Relaxed structures from a DFT study of these cases:
- Mo(C6H6)2 adsorbed on methylated amorphous SiO2 (a model of SiOCH), with 2.8 Si-CH3 and 1.4 OH per nm²
- the reaction O-H* + Mo(C6H6)2 → O-Mo(C6H6)(C6H6·H)* on methylated amorphous SiO2 (a model of SiOCH), with 2.8 Si-CH3 and 1.4 OH per nm²
- the reaction Mo(C6H6)2 → Mo(C6H6)* + C6H6 on methylated amorphous SiO2 (a model of SiOCH), with 2.8 Si-CH3 and 1.4 OH per nm²

They can include metastable forms and reference structures, such as a clean host or a free molecule. Learned potentials proposed many of the starting structures, and made any amorphous part.

A slab (C16H32MoO56Si29), relaxed in r2SCAN+rVV10 with the first 34 atoms held:
134
Lattice="12.0481 0 0 -0.1842 12.0409 0 0 0 32.5" pbc="T T F"
H 6.495 8.504 6
H 1.397 2.37 6.221
H 5.891 4.253 6.189
H 11.44 11.547 6.236
O 0.269 11.59 6.618
O 0.771 2.226 6.933
O 8.161 3.645 7.092
H 10.634 4.226 7.212
Si 6.606 3.958 7.436
Si 6.571 8.685 7.449
Si 0.771 0.764 7.654
O 7.192 10.182 7.744
H 2.94 4.14 7.884
Si 9.444 3.98 8.027
O 5.941 2.668 8.148
O 7.549 7.546 8.092
O 5.076 8.57 8.086
O 2.237 0.405 8.21
O 6.488 5.182 8.481
O 9.145 0.083 8.704
O 11.695 0.874 8.784
O 9.067 5.368 8.81
O 3.884 10.753 8.875
O 9.703 2.679 8.951
Si 7.654 6.183 8.968
Si 7.948 10.878 9
Si 3.326 0.06 9.346
Si 10.2 1.178 9.301
Si 4.285 9.267 9.312
O 8.806 9.659 9.647
O 2.968 8.441 9.835
O 6.863 11.426 10.101
O 5.329 9.28 10.562
O 2.308 11.819 10.685
Si 3.019 4.3 9.332
O 2.996 5.894 9.478
O 4.471 1.167 9.663
Si 5.369 2.516 9.673
O 4.391 3.753 9.988
O 1.813 3.591 10.155
O 7.302 6.463 10.513
Si 2.84 7.027 10.59
O 6.534 2.622 10.822
O 10.33 1.091 10.902
Si 9.198 9.478 11.214
O 1.404 6.797 11.314
O 11.73 3.273 11.528
O 10.675 10.027 11.483
O 4.131 7.033 11.586
Si 1.301 3.318 11.669
O 9.017 7.963 11.718
Si 7.094 11.469 11.715
Si 10.473 2.344 11.916
O 9.044 3.158 11.869
Si 7.67 7.088 11.949
Si 4.968 8.4 11.916
Si 7.586 2.408 12.044
Si 2.003 0.295 12.13
O 7.949 0.844 12.06
O 8.17 10.346 12.097
O 1.961 1.929 12.222
O 0.312 11.835 12.329
O 6.408 7.963 12.513
O 1.684 4.573 12.653
O 5.863 11.284 12.744
Si 1.154 6.119 12.778
Si 11.44 10.602 12.782
O 3.984 9.253 12.867
O 7.984 5.953 13.027
O 0.292 9.355 13.269
O 2.736 11.615 13.253
O 10.788 1.826 13.402
O 11.699 6.111 13.397
O 7.099 2.743 13.556
H 9.238 3.918 13.752
O 1.925 7.167 13.767
O 10.413 11.237 13.888
Si 3.358 10.283 13.953
Si 1.133 8.487 14.351
Si 5.971 11.237 14.411
Si 10.354 0.704 14.481
O 9.187 4.312 14.633
Si 8.488 5.791 14.571
H 7.063 9.092 14.571
O 8.82 1.005 14.846
H 8.269 10.356 14.757
Si 7.414 1.853 14.927
O 9.676 6.865 14.917
O 2.275 9.495 14.875
O 4.526 10.732 14.946
O 6.273 0.706 14.954
Si 11.264 6.522 14.954
C 7.252 10.07 15.014
H 2.706 1.083 15.377
O 0.036 7.894 15.38
H 6.232 5.442 15.451
H 0.109 1.433 15.678
C 7.091 6.052 15.732
H 6.786 7.1 15.699
O 11.305 0.923 15.787
H 11.405 4.24 15.89
H 7.172 9.977 16.1
H 1.64 3.194 16.227
C 11.728 5.237 16.182
C 2.117 1.103 16.288
H 0.762 5.241 16.329
H 10.111 9.679 16.435
C 7.291 2.754 16.517
H 6.377 3.346 16.576
C 1.523 2.246 16.737
H 8.149 3.39 16.713
H 2.141 11.017 16.693
H 7.364 5.82 16.762
H 8.633 11.637 16.901
H 11.272 5.476 17.147
C 1.754 11.952 17.073
H 7.233 1.991 17.298
C 10.201 10.224 17.367
C 9.333 11.31 17.662
Mo 11.504 12.002 17.812
C 0.783 2.153 17.984
H 11.86 9.015 18.108
H 0.197 3.008 18.302
C 11.219 9.865 18.301
C 1.774 0.023 18.492
C 9.693 0.091 18.802
H 9.025 0.918 19.007
C 1.17 1.206 18.965
H 1.96 11.309 19.175
C 11.279 10.567 19.537
C 10.508 11.738 19.753
H 1.008 1.37 20.024
H 0.022 10.325 20.24
H 10.832 0.277 20.658
